Relaxed structures from a DFT study of Mo(NMe2)4 adsorbed on Si(100)-(2×1), with one Cl on each dimer atom

They can include metastable forms and reference structures, such as a clean host or a free molecule. Learned potentials proposed many of the starting structures, and made any amorphous part.

A slab (C8Cl8H40MoN4Si56), relaxed in r2SCAN+rVV10 with the first 32 atoms held:
117
Lattice="10.8715 0 0 0 10.8715 0 0 0 35" pbc="T T F"
H 0.805 0.805 5.004
H 6.24 0.804 5
H 1.913 1.913 5.004
H 7.35 1.914 5
H 3.523 3.523 5.004
H 8.958 3.522 5
H 4.63 4.63 5.004
H 10.068 4.632 5
H 0.804 6.24 5
H 6.241 6.241 5.004
H 7.348 7.348 5.004
H 1.914 7.35 5
H 3.522 8.958 5
H 8.959 8.959 5.004
H 4.632 10.068 5
H 10.066 10.066 5.004
Si 0 0 5.927
Si 5.436 0 5.927
Si 2.718 2.718 5.927
Si 8.154 2.718 5.927
Si 0 5.436 5.927
Si 5.436 5.436 5.927
Si 2.718 8.154 5.927
Si 8.154 8.154 5.927
Si 4.077 1.359 7.286
Si 9.513 1.359 7.286
Si 1.359 4.077 7.286
Si 6.795 4.077 7.286
Si 4.077 6.795 7.286
Si 9.513 6.795 7.286
Si 1.359 9.513 7.286
Si 6.795 9.513 7.286
Si 8.134 0.02 8.64
Si 5.456 2.697 8.641
Si 10.851 2.739 8.639
Si 8.175 5.416 8.641
Si 2.698 5.457 8.64
Si 0.021 8.133 8.642
Si 5.416 8.174 8.64
Si 2.739 10.851 8.641
Si 1.355 1.358 9.921
Si 4.076 4.076 9.922
Si 6.796 6.796 9.923
Si 9.512 9.513 9.925
Si 6.795 1.356 10.07
Si 9.514 4.076 10.07
Si 1.36 6.794 10.072
Si 4.077 9.509 10.07
Si 0.001 -0.001 11.237
Si 2.711 2.719 11.23
Si 5.436 5.436 11.232
Si 8.153 8.155 11.238
Si 8.157 2.714 11.46
Si 0.001 5.435 11.464
Si 2.718 8.153 11.466
Si 5.437 10.866 11.461
Si 9.578 1.292 12.715
Si 4.004 1.417 12.697
Si 1.422 4.01 12.716
Si 6.734 4.139 12.703
Si 4.144 6.727 12.713
Si 9.45 6.861 12.711
Si 6.86 9.446 12.72
Si 1.292 9.576 12.716
Si 2.21 0.507 13.908
Si 0.504 2.211 13.914
Si 4.927 3.216 13.878
Si 3.229 4.924 13.907
Si 7.652 5.936 13.901
Si 5.947 7.637 13.909
Si 10.366 8.657 13.916
Si 8.662 10.364 13.914
Cl 5.419 2.686 15.823
Cl 8.161 5.436 15.85
Cl 2.723 0.01 15.856
Cl 0.004 2.709 15.865
Cl 2.76 5.402 15.869
Cl 5.459 8.108 15.869
Cl 10.867 8.158 15.862
Cl 8.17 10.87 15.865
H 7.658 2.974 17.549
H 5.653 0.47 17.652
H 5.904 4.804 17.703
H 3.372 2.994 17.808
H 4.603 9.966 18.034
H 1.97 1.968 18.155
H 6.35 9.852 18.31
C 5.487 10.529 18.36
C 2.586 2.792 18.536
C 7.494 2.798 18.618
H 1.948 3.683 18.601
H 7.679 1.742 18.82
C 5.835 4.561 18.769
N 6.131 3.152 18.992
H 4.822 4.79 19.104
H 8.229 3.398 19.172
H 6.541 5.207 19.308
N 5.32 0.174 19.711
N 3.158 2.477 19.838
Mo 5.018 2.039 20.092
H 4.099 9.439 20.36
H 1.515 1.297 20.471
H 5.826 9.261 20.707
C 5.004 9.987 20.657
C 2.133 2.138 20.812
H 1.464 2.993 20.98
H 4.85 10.4 21.655
H 2.589 1.869 21.767
H 7.002 0.904 21.978
N 5.469 2.337 21.953
H 4.123 3.926 22.203
C 6.636 1.737 22.58
H 7.453 2.463 22.699
C 4.981 3.479 22.708
H 5.755 4.25 22.827
H 6.387 1.355 23.579
H 4.665 3.172 23.714

A slab (C8Cl8H40MoN4Si56), relaxed in r2SCAN+rVV10 with the first 32 atoms held:
117
Lattice="10.8715 0 0 0 10.8715 0 0 0 35" pbc="T T F"
H 0.805 0.805 5.004
H 6.24 0.804 5
H 1.913 1.913 5.004
H 7.35 1.914 5
H 3.523 3.523 5.004
H 8.958 3.522 5
H 4.63 4.63 5.004
H 10.068 4.632 5
H 0.804 6.24 5
H 6.241 6.241 5.004
H 7.348 7.348 5.004
H 1.914 7.35 5
H 3.522 8.958 5
H 8.959 8.959 5.004
H 4.632 10.068 5
H 10.066 10.066 5.004
Si 0 0 5.927
Si 5.436 0 5.927
Si 2.718 2.718 5.927
Si 8.154 2.718 5.927
Si 0 5.436 5.927
Si 5.436 5.436 5.927
Si 2.718 8.154 5.927
Si 8.154 8.154 5.927
Si 4.077 1.359 7.286
Si 9.513 1.359 7.286
Si 1.359 4.077 7.286
Si 6.795 4.077 7.286
Si 4.077 6.795 7.286
Si 9.513 6.795 7.286
Si 1.359 9.513 7.286
Si 6.795 9.513 7.286
Si 8.135 0.02 8.642
Si 5.458 2.697 8.64
Si 10.851 2.738 8.641
Si 8.175 5.415 8.639
Si 2.697 5.457 8.64
Si 0.02 8.135 8.642
Si 5.416 8.175 8.641
Si 2.739 10.851 8.64
Si 1.358 1.356 9.921
Si 4.078 4.078 9.92
Si 6.8 6.798 9.921
Si 9.514 9.514 9.928
Si 6.797 1.359 10.072
Si 9.512 4.077 10.071
Si 1.359 6.797 10.071
Si 4.078 9.515 10.07
Si 0.002 0.002 11.241
Si 2.719 2.716 11.227
Si 5.441 5.437 11.227
Si 8.155 8.154 11.241
Si 5.439 0 11.464
Si 8.156 2.717 11.465
Si 10.87 5.438 11.461
Si 2.718 8.158 11.461
Si 9.579 1.296 12.72
Si 4.013 1.427 12.707
Si 1.422 4.009 12.7
Si 6.732 4.145 12.709
Si 4.149 6.735 12.699
Si 9.45 6.86 12.719
Si 6.862 9.45 12.719
Si 1.297 9.579 12.719
Si 2.216 0.513 13.908
Si 0.511 2.215 13.911
Si 4.93 3.229 13.9
Si 3.225 4.934 13.878
Si 7.647 5.941 13.911
Si 5.944 7.646 13.909
Si 10.366 8.663 13.913
Si 8.661 10.368 13.918
Cl 2.699 5.466 15.815
Cl 2.724 0.037 15.862
Cl 0.036 2.718 15.866
Cl 5.432 2.729 15.85
Cl 8.126 5.439 15.866
Cl 5.443 8.127 15.863
Cl 10.864 8.165 15.865
Cl 8.167 10.862 15.867
H 4.908 5.113 17.646
H 3.117 3.314 17.703
H 3.033 7.601 17.679
H 0.633 5.137 17.753
H 10.118 6.203 18.039
H 1.968 8.986 17.979
C 10.697 5.366 18.449
C 2.827 8.424 18.364
H 3.696 9.095 18.357
H 10.033 4.493 18.496
C 4.717 5.258 18.715
C 3.012 3.536 18.77
N 3.334 4.932 19.035
H 4.925 6.302 18.956
H 1.982 3.325 19.061
H 3.68 2.86 19.321
H 5.417 4.62 19.271
N 2.579 7.925 19.71
N 0.355 5.674 19.77
Mo 2.213 6.072 20.096
H 9.591 6.9 20.333
H 1.372 9.571 20.279
C 2.241 8.999 20.629
C 10.173 6.044 20.701
H 3.081 9.701 20.723
H 9.475 5.208 20.842
H 2.018 8.598 21.619
H 10.597 6.303 21.673
N 2.585 5.773 21.975
H 4.142 7.177 22.053
H 1.2 4.211 22.179
C 3.738 6.353 22.643
C 2.045 4.645 22.715
H 4.536 5.614 22.797
H 2.798 3.859 22.87
H 3.457 6.744 23.631
H 1.695 4.964 23.707

A slab (C8Cl8H40MoN4Si56), relaxed in r2SCAN+rVV10 with the first 32 atoms held:
117
Lattice="10.8715 0 0 0 10.8715 0 0 0 35" pbc="T T F"
H 0.805 0.805 5.004
H 6.24 0.804 5
H 1.913 1.913 5.004
H 7.35 1.914 5
H 3.523 3.523 5.004
H 8.958 3.522 5
H 4.63 4.63 5.004
H 10.068 4.632 5
H 0.804 6.24 5
H 6.241 6.241 5.004
H 7.348 7.348 5.004
H 1.914 7.35 5
H 3.522 8.958 5
H 8.959 8.959 5.004
H 4.632 10.068 5
H 10.066 10.066 5.004
Si 0 0 5.927
Si 5.436 0 5.927
Si 2.718 2.718 5.927
Si 8.154 2.718 5.927
Si 0 5.436 5.927
Si 5.436 5.436 5.927
Si 2.718 8.154 5.927
Si 8.154 8.154 5.927
Si 4.077 1.359 7.286
Si 9.513 1.359 7.286
Si 1.359 4.077 7.286
Si 6.795 4.077 7.286
Si 4.077 6.795 7.286
Si 9.513 6.795 7.286
Si 1.359 9.513 7.286
Si 6.795 9.513 7.286
Si 8.134 0.02 8.642
Si 5.455 2.699 8.641
Si 10.851 2.739 8.64
Si 8.174 5.415 8.639
Si 2.697 5.457 8.642
Si 0.021 8.133 8.641
Si 5.416 8.175 8.64
Si 2.739 10.851 8.639
Si 1.362 1.36 9.921
Si 4.077 4.078 9.925
Si 6.794 6.793 9.921
Si 9.514 9.512 9.924
Si 6.794 1.36 10.071
Si 9.512 4.078 10.07
Si 1.359 6.796 10.073
Si 4.077 9.514 10.07
Si 0.006 0 11.232
Si 2.717 2.719 11.236
Si 5.436 5.437 11.236
Si 8.154 8.149 11.232
Si 5.433 0.002 11.462
Si 8.152 2.721 11.461
Si 10.87 5.435 11.463
Si 2.72 8.155 11.463
Si 9.582 1.298 12.702
Si 4.01 1.426 12.716
Si 1.423 4.013 12.713
Si 6.729 4.144 12.715
Si 4.142 6.731 12.714
Si 9.445 6.855 12.714
Si 6.857 9.444 12.703
Si 1.299 9.581 12.714
Si 2.21 0.511 13.915
Si 0.503 2.214 13.91
Si 4.923 3.231 13.907
Si 3.219 4.935 13.912
Si 7.644 5.943 13.915
Si 5.94 7.651 13.91
Si 10.369 8.658 13.899
Si 8.667 10.36 13.878
Cl 8.183 10.849 15.835
Cl 2.71 0.024 15.869
Cl 5.411 2.743 15.864
Cl 10.856 2.718 15.854
Cl 2.721 5.431 15.859
Cl 8.134 5.439 15.867
Cl 5.436 8.17 15.854
Cl 10.851 8.178 15.859
H 5.972 0.38 17.556
H 7.779 2.192 17.559
H 10.283 0.289 17.762
H 7.887 8.754 17.752
H 8.927 7.381 18.167
H 0.785 10.124 18.183
C 0.194 0.119 18.503
H 0.857 0.993 18.502
H 7.187 7.305 18.489
C 8.06 7.97 18.49
C 6.147 0.296 18.634
C 7.859 2.016 18.638
H 8.885 2.236 18.94
H 5.932 10.139 18.931
N 7.526 0.635 18.96
H 5.439 0.967 19.14
H 7.182 2.719 19.141
N 8.265 8.544 19.814
N 10.488 10.787 19.825
Mo 8.618 10.416 20.104
H 9.457 6.939 20.517
H 1.225 9.604 20.537
C 8.572 7.524 20.803
C 0.634 10.486 20.819
H 1.33 0.457 20.922
H 7.733 6.822 20.903
H 8.755 7.979 21.777
H 0.174 10.301 21.791
N 8.195 10.822 21.951
H 9.577 1.523 22.098
H 6.633 9.427 22.072
C 8.716 1.123 22.636
C 7.022 10.286 22.621
H 6.222 0.163 22.705
H 7.96 1.916 22.72
H 7.273 9.958 23.639
H 9.038 0.866 23.654

A slab (C8Cl8H40MoN4Si56), relaxed in r2SCAN+rVV10 with the first 32 atoms held:
117
Lattice="10.8715 0 0 0 10.8715 0 0 0 35" pbc="T T F"
H 0.805 0.805 5.004
H 6.24 0.804 5
H 1.913 1.913 5.004
H 7.35 1.914 5
H 3.523 3.523 5.004
H 8.958 3.522 5
H 4.63 4.63 5.004
H 10.068 4.632 5
H 0.804 6.24 5
H 6.241 6.241 5.004
H 7.348 7.348 5.004
H 1.914 7.35 5
H 3.522 8.958 5
H 8.959 8.959 5.004
H 4.632 10.068 5
H 10.066 10.066 5.004
Si 0 0 5.927
Si 5.436 0 5.927
Si 2.718 2.718 5.927
Si 8.154 2.718 5.927
Si 0 5.436 5.927
Si 5.436 5.436 5.927
Si 2.718 8.154 5.927
Si 8.154 8.154 5.927
Si 4.077 1.359 7.286
Si 9.513 1.359 7.286
Si 1.359 4.077 7.286
Si 6.795 4.077 7.286
Si 4.077 6.795 7.286
Si 9.513 6.795 7.286
Si 1.359 9.513 7.286
Si 6.795 9.513 7.286
Si 8.134 0.02 8.64
Si 5.456 2.698 8.64
Si 10.852 2.738 8.642
Si 8.174 5.416 8.641
Si 2.698 5.456 8.64
Si 0.022 8.132 8.639
Si 5.416 8.174 8.641
Si 2.738 10.851 8.641
Si 1.36 1.359 9.925
Si 4.076 4.078 9.923
Si 6.795 6.794 9.924
Si 9.515 9.511 9.919
Si 6.795 1.359 10.068
Si 9.513 4.077 10.071
Si 1.36 6.794 10.07
Si 4.077 9.512 10.071
Si 2.719 2.72 11.237
Si 5.435 5.435 11.237
Si 8.157 8.154 11.232
Si 0 10.868 11.233
Si 5.437 0.001 11.46
Si 8.153 2.717 11.46
Si 0.002 5.436 11.463
Si 2.718 8.152 11.463
Si 9.575 1.29 12.706
Si 4.015 1.425 12.712
Si 1.423 4.012 12.716
Si 6.729 4.139 12.712
Si 4.142 6.731 12.716
Si 9.45 6.86 12.712
Si 6.864 9.45 12.706
Si 1.294 9.575 12.713
Si 2.213 0.507 13.901
Si 0.505 2.202 13.899
Si 4.932 3.222 13.915
Si 3.229 4.926 13.906
Si 7.648 5.94 13.901
Si 5.952 7.649 13.899
Si 10.361 8.664 13.906
Si 8.658 10.368 13.911
Cl 2.707 0.031 15.857
Cl 0 2.662 15.855
Cl 5.42 2.735 15.868
Cl 2.737 5.42 15.867
Cl 8.125 5.447 15.857
Cl 5.49 8.154 15.855
Cl 10.853 8.171 15.861
Cl 8.162 10.864 15.859
H 2.912 8.006 17.149
H 0.16 5.234 17.152
C 10.598 5.357 18.149
C 2.787 8.441 18.146
H 1.843 3.713 18.173
H 4.446 6.335 18.176
H 10.14 6.345 18.203
H 1.796 8.893 18.2
H 9.807 4.603 18.261
H 3.537 9.235 18.257
C 1.366 3.889 19.144
C 4.266 6.814 19.146
N 0.724 5.196 19.198
N 2.953 7.446 19.197
H 0.623 3.094 19.294
H 5.055 7.563 19.295
H 2.122 3.806 19.927
H 4.354 6.061 19.931
H 8.956 8.25 19.947
H 10.718 10.047 19.942
Mo 1.487 6.67 20.17
N 0.125 8.013 20.412
H 9.417 6.634 20.51
H 1.475 9.62 20.492
C 9.596 7.701 20.65
C 0.413 9.421 20.642
H 9.289 7.977 21.668
H 0.14 9.726 21.661
N 2.146 6.025 21.875
H 3.633 7.494 22.042
H 0.702 4.515 22.055
C 1.448 5.025 22.666
C 3.138 6.742 22.657
H 2.153 4.273 23.045
H 3.905 6.051 23.036
H 0.943 5.471 23.534
H 2.689 7.243 23.526

A slab (C8Cl8H40MoN4Si56), relaxed in r2SCAN+rVV10 with the first 32 atoms held:
117
Lattice="10.8715 0 0 0 10.8715 0 0 0 35" pbc="T T F"
H 0.805 0.805 5.004
H 6.24 0.804 5
H 1.913 1.913 5.004
H 7.35 1.914 5
H 3.523 3.523 5.004
H 8.958 3.522 5
H 4.63 4.63 5.004
H 10.068 4.632 5
H 0.804 6.24 5
H 6.241 6.241 5.004
H 7.348 7.348 5.004
H 1.914 7.35 5
H 3.522 8.958 5
H 8.959 8.959 5.004
H 4.632 10.068 5
H 10.066 10.066 5.004
Si 0 0 5.927
Si 5.436 0 5.927
Si 2.718 2.718 5.927
Si 8.154 2.718 5.927
Si 0 5.436 5.927
Si 5.436 5.436 5.927
Si 2.718 8.154 5.927
Si 8.154 8.154 5.927
Si 4.077 1.359 7.286
Si 9.513 1.359 7.286
Si 1.359 4.077 7.286
Si 6.795 4.077 7.286
Si 4.077 6.795 7.286
Si 9.513 6.795 7.286
Si 1.359 9.513 7.286
Si 6.795 9.513 7.286
Si 8.119 0.029 8.628
Si 5.441 2.713 8.647
Si 10.857 2.743 8.649
Si 2.706 5.444 8.649
Si 8.171 5.418 8.643
Si 0.044 8.107 8.629
Si 5.41 8.182 8.649
Si 2.736 10.854 8.641
Si 9.518 9.5 9.847
Si 1.38 1.372 9.935
Si 6.779 6.787 9.928
Si 4.072 4.081 9.971
Si 6.774 1.37 10.06
Si 9.521 4.095 10.075
Si 1.376 6.771 10.087
Si 4.055 9.512 10.083
Si 8.187 8.152 11.177
Si 10.858 10.845 11.157
Si 2.73 2.715 11.316
Si 5.419 5.463 11.297
Si 8.138 2.738 11.43
Si 5.397 0.03 11.46
Si 0.032 5.413 11.505
Si 2.721 8.131 11.493
Si 9.575 1.286 12.592
Si 6.863 9.455 12.592
Si 6.738 4.144 12.731
Si 9.475 6.89 12.696
Si 1.251 9.571 12.658
Si 4.011 1.418 12.826
Si 1.429 3.978 12.82
Si 4.118 6.727 12.831
Si 8.588 10.433 13.811
Si 2.18 0.414 13.935
Si 0.427 2.125 13.928
Si 7.694 5.959 13.88
Si 6.02 7.693 13.869
Si 10.293 8.75 13.9
Si 4.939 3.277 13.982
Si 3.203 4.914 14.089
H 0.819 6.066 14.949
H 2.796 7.542 15.341
Cl 10.206 2.55 15.649
Cl 2.808 10.248 15.629
Cl 7.971 0.152 15.696
H 0.807 4.471 15.747
N 2.697 5.444 15.767
C 1.211 5.475 15.787
Cl 8.322 5.576 15.826
Cl 5.943 8.448 15.807
Cl 10.616 8.502 15.94
Cl 2.52 2.496 16.043
Cl 5.689 3.16 15.961
C 3.156 6.809 16.073
H 4.235 6.84 16.105
H 0.874 5.957 16.701
H 5.819 5.88 17.12
H 2.772 7.111 17.051
Mo 3.462 4.049 17.69
H 3.768 0.471 18.241
H 0.818 2.759 18.2
C 5.733 5.997 18.196
H 5.973 1.523 18.426
H 10.648 4.164 18.439
H 5.622 7.066 18.422
H 2.326 1.403 18.647
N 1.839 4.551 18.603
H 6.681 5.667 18.645
N 4.119 2.502 18.677
N 4.618 5.231 18.712
C 0.697 3.67 18.779
H 0.71 6.335 18.768
C 3.378 1.273 18.881
H 6.089 3.215 18.927
C 5.511 2.301 19.049
C 1.573 5.838 19.232
H 2.435 6.496 19.158
H 0.567 3.415 19.84
H 3.474 0.948 19.926
H 5.582 1.969 20.093
C 4.606 5.286 20.168
H 1.325 5.696 20.293
H 4.519 6.322 20.519
H 3.778 4.703 20.564
H 5.543 4.887 20.579

A slab (C8Cl8H40MoN4Si56, net moment 1 μB), relaxed in r2SCAN+rVV10 with the first 32 atoms held:
117
Lattice="10.8715 0 0 0 10.8715 0 0 0 35" pbc="T T F"
H 0.805 0.805 5.004
H 6.24 0.804 5
H 1.913 1.913 5.004
H 7.35 1.914 5
H 3.523 3.523 5.004
H 8.958 3.522 5
H 4.63 4.63 5.004
H 10.068 4.632 5
H 0.804 6.24 5
H 6.241 6.241 5.004
H 7.348 7.348 5.004
H 1.914 7.35 5
H 3.522 8.958 5
H 8.959 8.959 5.004
H 4.632 10.068 5
H 10.066 10.066 5.004
Si 0 0 5.927
Si 5.436 0 5.927
Si 2.718 2.718 5.927
Si 8.154 2.718 5.927
Si 0 5.436 5.927
Si 5.436 5.436 5.927
Si 2.718 8.154 5.927
Si 8.154 8.154 5.927
Si 4.077 1.359 7.286
Si 9.513 1.359 7.286
Si 1.359 4.077 7.286
Si 6.795 4.077 7.286
Si 4.077 6.795 7.286
Si 9.513 6.795 7.286
Si 1.359 9.513 7.286
Si 6.795 9.513 7.286
Si 8.134 0.02 8.64
Si 5.456 2.698 8.641
Si 10.851 2.739 8.639
Si 8.174 5.417 8.641
Si 2.698 5.457 8.64
Si 0.02 8.134 8.642
Si 5.416 8.174 8.639
Si 2.738 10.852 8.641
Si 1.355 1.358 9.921
Si 4.077 4.078 9.924
Si 6.797 6.798 9.923
Si 9.513 9.514 9.925
Si 6.795 1.357 10.069
Si 9.515 4.078 10.069
Si 1.361 6.795 10.071
Si 4.077 9.511 10.069
Si 0.001 0 11.235
Si 2.711 2.72 11.227
Si 5.437 5.439 11.229
Si 8.153 8.157 11.236
Si 8.158 2.715 11.457
Si 0.001 5.437 11.461
Si 2.719 8.155 11.464
Si 5.438 10.867 11.459
Si 9.579 1.293 12.711
Si 4.003 1.418 12.692
Si 1.422 4.012 12.713
Si 6.736 4.143 12.699
Si 4.146 6.731 12.71
Si 9.452 6.864 12.709
Si 6.861 9.448 12.719
Si 1.293 9.577 12.713
Si 2.21 0.509 13.9
Si 0.506 2.212 13.905
Si 4.925 3.221 13.861
Si 3.23 4.927 13.895
Si 7.653 5.941 13.893
Si 5.949 7.639 13.903
Si 10.367 8.66 13.91
Si 8.665 10.365 13.905
Cl 5.425 2.686 15.811
Cl 8.166 5.443 15.846
Cl 2.726 0.007 15.851
Cl 8.176 0.003 15.861
Cl 10.87 2.714 15.858
Cl 2.761 5.413 15.86
Cl 5.466 8.111 15.87
Cl 10.867 8.162 15.859
H 7.638 3.053 17.533
H 5.72 0.558 17.637
H 5.846 4.853 17.618
H 3.37 3.036 17.73
H 4.678 10.048 18.012
H 1.985 1.982 18.058
H 6.421 9.953 18.318
C 5.55 10.62 18.349
C 2.577 2.818 18.446
H 1.921 3.696 18.501
C 7.477 2.915 18.607
C 5.772 4.645 18.69
H 7.686 1.872 18.852
N 6.105 3.253 18.963
H 4.749 4.858 19.007
H 8.194 3.554 19.14
H 6.455 5.326 19.215
N 5.354 0.272 19.694
N 3.132 2.517 19.759
Mo 4.996 2.13 20.047
H 4.156 9.522 20.341
H 1.517 1.288 20.361
C 5.044 10.09 20.647
C 2.103 2.145 20.716
H 5.88 9.382 20.716
H 1.407 2.98 20.871
H 4.866 10.51 21.638
H 2.55 1.889 21.679
N 5.387 2.462 21.917
H 6.957 1.072 22.006
H 3.99 4.016 22.101
C 6.558 1.911 22.578
C 4.853 3.609 22.631
H 7.353 2.662 22.69
H 5.601 4.407 22.739
H 6.301 1.55 23.583
H 4.531 3.32 23.64

A slab (C8Cl8H40MoN4Si56), relaxed in r2SCAN+rVV10 with the first 32 atoms held:
117
Lattice="10.8715 0 0 0 10.8715 0 0 0 35" pbc="T T F"
H 0.805 0.805 5.004
H 6.24 0.804 5
H 1.913 1.913 5.004
H 7.35 1.914 5
H 3.523 3.523 5.004
H 8.958 3.522 5
H 4.63 4.63 5.004
H 10.068 4.632 5
H 0.804 6.24 5
H 6.241 6.241 5.004
H 7.348 7.348 5.004
H 1.914 7.35 5
H 3.522 8.958 5
H 8.959 8.959 5.004
H 4.632 10.068 5
H 10.066 10.066 5.004
Si 0 0 5.927
Si 5.436 0 5.927
Si 2.718 2.718 5.927
Si 8.154 2.718 5.927
Si 0 5.436 5.927
Si 5.436 5.436 5.927
Si 2.718 8.154 5.927
Si 8.154 8.154 5.927
Si 4.077 1.359 7.286
Si 9.513 1.359 7.286
Si 1.359 4.077 7.286
Si 6.795 4.077 7.286
Si 4.077 6.795 7.286
Si 9.513 6.795 7.286
Si 1.359 9.513 7.286
Si 6.795 9.513 7.286
Si 8.135 0.019 8.642
Si 5.457 2.697 8.64
Si 10.851 2.738 8.641
Si 8.175 5.416 8.639
Si 2.697 5.457 8.64
Si 0.019 8.135 8.642
Si 5.416 8.174 8.641
Si 2.738 10.851 8.639
Si 1.357 1.355 9.922
Si 4.077 4.077 9.92
Si 6.799 6.797 9.922
Si 9.513 9.512 9.929
Si 6.796 1.358 10.071
Si 9.511 4.077 10.069
Si 1.358 6.796 10.069
Si 4.077 9.514 10.069
Si 0 0 11.239
Si 2.718 2.714 11.226
Si 5.44 5.436 11.225
Si 8.154 8.153 11.24
Si 8.155 2.716 11.463
Si 10.867 5.438 11.459
Si 2.716 8.158 11.458
Si 5.437 10.87 11.462
Si 9.576 1.294 12.717
Si 4.011 1.424 12.705
Si 1.418 4.006 12.695
Si 6.729 4.143 12.705
Si 4.147 6.735 12.694
Si 9.447 6.859 12.718
Si 6.86 9.449 12.717
Si 1.295 9.578 12.717
Si 2.213 0.511 13.902
Si 0.51 2.211 13.901
Si 4.925 3.228 13.891
Si 3.223 4.931 13.863
Si 7.641 5.941 13.902
Si 5.942 7.644 13.9
Si 10.362 8.664 13.905
Si 8.659 10.367 13.912
Cl 5.423 2.73 15.847
Cl 2.69 5.468 15.803
Cl 2.719 0.036 15.861
Cl 0.031 2.711 15.861
Cl 8.112 5.435 15.862
Cl 5.441 8.122 15.86
Cl 10.861 8.168 15.863
Cl 8.163 10.862 15.864
H 3.076 3.286 17.643
H 4.872 5.083 17.641
H 0.614 5.094 17.671
H 3.054 7.545 17.674
H 10.104 6.171 17.937
H 1.985 8.93 17.953
H 9.994 4.46 18.383
C 10.666 5.327 18.352
C 2.83 8.363 18.359
H 3.7 9.031 18.386
C 2.959 3.483 18.713
C 4.676 5.201 18.712
H 1.923 3.273 18.986
N 3.289 4.871 19.012
H 4.885 6.238 18.983
H 3.616 2.793 19.258
H 5.367 4.545 19.256
N 0.298 5.625 19.687
N 2.54 7.856 19.694
Mo 2.15 6.005 20.052
H 9.54 6.867 20.219
H 1.313 9.492 20.245
C 10.104 6.006 20.599
C 2.175 8.921 20.614
H 9.396 5.176 20.726
H 3.01 9.625 20.732
H 10.513 6.26 21.579
H 1.929 8.512 21.595
N 2.465 5.684 21.938
H 1.056 4.136 22.078
H 4.033 7.071 22.08
C 1.898 4.544 22.639
C 3.611 6.236 22.641
H 2.638 3.745 22.784
H 4.399 5.484 22.789
H 1.536 4.843 23.632
H 3.315 6.603 23.633

A slab (C8Cl8H40MoN4Si56), relaxed in r2SCAN+rVV10 with the first 32 atoms held:
117
Lattice="10.8715 0 0 0 10.8715 0 0 0 35" pbc="T T F"
H 0.805 0.805 5.004
H 6.24 0.804 5
H 1.913 1.913 5.004
H 7.35 1.914 5
H 3.523 3.523 5.004
H 8.958 3.522 5
H 4.63 4.63 5.004
H 10.068 4.632 5
H 0.804 6.24 5
H 6.241 6.241 5.004
H 7.348 7.348 5.004
H 1.914 7.35 5
H 3.522 8.958 5
H 8.959 8.959 5.004
H 4.632 10.068 5
H 10.066 10.066 5.004
Si 0 0 5.927
Si 5.436 0 5.927
Si 2.718 2.718 5.927
Si 8.154 2.718 5.927
Si 0 5.436 5.927
Si 5.436 5.436 5.927
Si 2.718 8.154 5.927
Si 8.154 8.154 5.927
Si 4.077 1.359 7.286
Si 9.513 1.359 7.286
Si 1.359 4.077 7.286
Si 6.795 4.077 7.286
Si 4.077 6.795 7.286
Si 9.513 6.795 7.286
Si 1.359 9.513 7.286
Si 6.795 9.513 7.286
Si 8.119 0.029 8.626
Si 5.441 2.713 8.646
Si 10.858 2.742 8.649
Si 2.707 5.444 8.648
Si 8.17 5.419 8.642
Si 0.044 8.108 8.627
Si 5.411 8.18 8.648
Si 2.736 10.855 8.641
Si 9.517 9.499 9.844
Si 1.383 1.374 9.936
Si 6.781 6.787 9.929
Si 4.073 4.082 9.969
Si 6.774 1.369 10.057
Si 9.521 4.096 10.073
Si 1.375 6.771 10.084
Si 4.056 9.513 10.081
Si 10.858 10.844 11.147
Si 8.189 8.153 11.172
Si 2.732 2.717 11.311
Si 5.42 5.462 11.291
Si 8.138 2.736 11.425
Si 5.4 0.029 11.456
Si 0.032 5.415 11.5
Si 2.72 8.131 11.487
Si 9.574 1.28 12.582
Si 6.866 9.456 12.587
Si 1.247 9.569 12.648
Si 6.741 4.146 12.725
Si 9.476 6.892 12.689
Si 4.011 1.417 12.818
Si 1.428 3.979 12.814
Si 4.122 6.729 12.822
Si 8.591 10.431 13.804
Si 2.178 0.412 13.915
Si 0.424 2.123 13.91
Si 7.695 5.96 13.867
Si 6.024 7.691 13.856
Si 10.294 8.751 13.89
Si 4.939 3.28 13.963
Si 3.205 4.92 14.073
H 0.828 6.056 14.946
H 2.788 7.533 15.336
Cl 10.196 2.564 15.626
Cl 2.828 10.252 15.608
Cl 7.973 0.156 15.69
H 0.813 4.463 15.745
N 2.705 5.435 15.766
C 1.218 5.466 15.785
Cl 8.335 5.57 15.811
Cl 5.942 8.453 15.795
Cl 10.63 8.498 15.931
Cl 5.655 3.15 15.962
Cl 2.481 2.479 16.124
C 3.158 6.805 16.067
H 4.237 6.846 16.09
H 0.879 5.951 16.697
H 5.83 5.849 17.038
H 2.777 7.108 17.045
Mo 3.46 4.057 17.684
C 5.775 5.971 18.116
H 0.797 2.818 18.214
H 3.666 0.514 18.251
H 5.696 7.042 18.341
H 5.929 1.506 18.407
H 10.661 4.246 18.455
H 6.724 5.614 18.541
N 1.858 4.59 18.613
N 4.106 2.524 18.705
N 4.655 5.237 18.664
H 2.282 1.476 18.772
C 0.699 3.731 18.794
H 0.771 6.4 18.761
C 3.343 1.312 18.932
H 6.096 3.197 18.893
C 5.503 2.297 19.038
C 1.619 5.886 19.233
H 2.496 6.524 19.159
H 0.567 3.482 19.855
H 3.499 0.965 19.962
H 5.596 1.97 20.082
C 4.672 5.306 20.119
H 1.363 5.755 20.293
H 3.841 4.745 20.539
H 5.61 4.894 20.515
H 4.612 6.349 20.457
